Relaxed crystal structures

Na7Cd2 (P-3m1), relaxed in r2SCAN+rVV10:
{"group": "P-3m1", "cell": {"a": 5.518, "c": 10.072}, "sites": [["Na", "1a", 0, 0, 0], ["Na", "2c", 0, 0, 0.3199], ["Na", "2d", "1/3", "2/3", 0.1089], ["Na", "2d", "1/3", "2/3", 0.4428], ["Cd", "2d", "1/3", "2/3", 0.7749]]}

Na3Cd4 (Immm), relaxed in r2SCAN+rVV10:
{"group": "Immm", "cell": {"a": 3.11, "b": 4.737, "c": 22.384}, "sites": [["Na", "2a", 0, 0, 0], ["Na", "4i", 0, 0, 0.145], ["Cd", "4i", 0, 0, 0.2821], ["Cd", "4i", 0, 0, 0.4267]]}

NaCd2 (P6/mmm), relaxed in r2SCAN+rVV10:
{"group": "P6/mmm", "cell": {"a": 5.033, "c": 3.164}, "sites": [["Na", "1a", 0, 0, 0], ["Cd", "2d", "1/3", "2/3", 0.5]]}

NaCd2 (P6/mmm), relaxed in PBEsol:
{"group": "P6/mmm", "cell": {"a": 5.032, "c": 3.15}, "sites": [["Na", "1a", 0, 0, 0], ["Cd", "2d", "1/3", "2/3", 0.5]]}

Na7Cd5 (C2/m), relaxed in r2SCAN+rVV10:
{"group": "C2/m", "cell": {"a": 11.55, "b": 5.306, "c": 10.511, "beta": 88.93}, "sites": [["Na", "2a", 0, 0, 0], ["Na", "4i", 0.1758, 0, 0.753], ["Na", "4i", 0.3487, 0, 0.4885], ["Na", "4i", 0.4717, 0, 0.8076], ["Cd", "2c", 0, 0, 0.5], ["Cd", "4i", 0.1478, 0, 0.2876], ["Cd", "4i", 0.2765, 0, 0.0527]]}

Na3Cd11 (Immm), relaxed in r2SCAN+rVV10:
{"group": "Immm", "cell": {"a": 4.812, "b": 10.045, "c": 13.938}, "sites": [["Na", "2a", 0, 0, 0], ["Na", "4i", 0, 0, 0.2967], ["Cd", "2d", 0.5, 0, 0.5], ["Cd", "4h", 0, 0.1839, 0.5], ["Cd", "8l", 0, 0.2783, 0.1285], ["Cd", "8l", 0, 0.3595, 0.3295]]}

Na3Cd5 (I-4m2), relaxed in r2SCAN+rVV10:
{"group": "I-4m2", "cell": {"a": 5.067, "c": 13.913}, "sites": [["Na", "2a", 0, 0, 0], ["Na", "4f", 0, 0.5, 0.1221], ["Cd", "2b", 0, 0, 0.5], ["Cd", "4e", 0, 0, 0.2511], ["Cd", "4f", 0, 0.5, 0.6303]]}

Na13Cd3 (Amm2), relaxed in r2SCAN+rVV10:
{"group": "Amm2", "cell": {"a": 9.038, "b": 10.623, "c": 10.492}, "sites": [["Na", "2a", 0, 0, 0], ["Na", "2a", 0, 0, 0.466], ["Na", "2b", 0.5, 0, 0.0041], ["Na", "4c", 0.275, 0, 0.7164], ["Na", "4d", 0, 0.2302, 0.2298], ["Na", "4e", 0.5, 0.228, 0.2314], ["Na", "8f", 0.2632, 0.2389, 0.478], ["Cd", "2b", 0.5, 0, 0.4506], ["Cd", "4c", 0.2593, 0, 0.2462]]}

Na13Cd2 (P-1), relaxed in r2SCAN+rVV10:
{"group": "P-1", "cell": {"a": 6.797, "b": 8.819, "c": 9.158, "alpha": 65.9, "beta": 81.89, "gamma": 83.75}, "sites": [["Na", "1a", 0, 0, 0], ["Na", "2i", 0.1341, 0.4864, 0.7437], ["Na", "2i", 0.1985, 0.2044, 0.182], ["Na", "2i", 0.2484, 0.935, 0.5812], ["Na", "2i", 0.316, 0.6636, 0.9986], ["Na", "2i", 0.3426, 0.4126, 0.4078], ["Na", "2i", 0.4766, 0.1401, 0.7859], ["Cd", "2i", 0.0652, 0.769, 0.3688]]}

Na8Cd (I4/mmm), relaxed in r2SCAN+rVV10:
{"group": "I4/mmm", "cell": {"a": 10.828, "c": 5.123}, "sites": [["Na", "8h", 0.3444, 0.3444, 0], ["Na", "8i", 0.3218, 0, 0], ["Cd", "2a", 0, 0, 0]]}
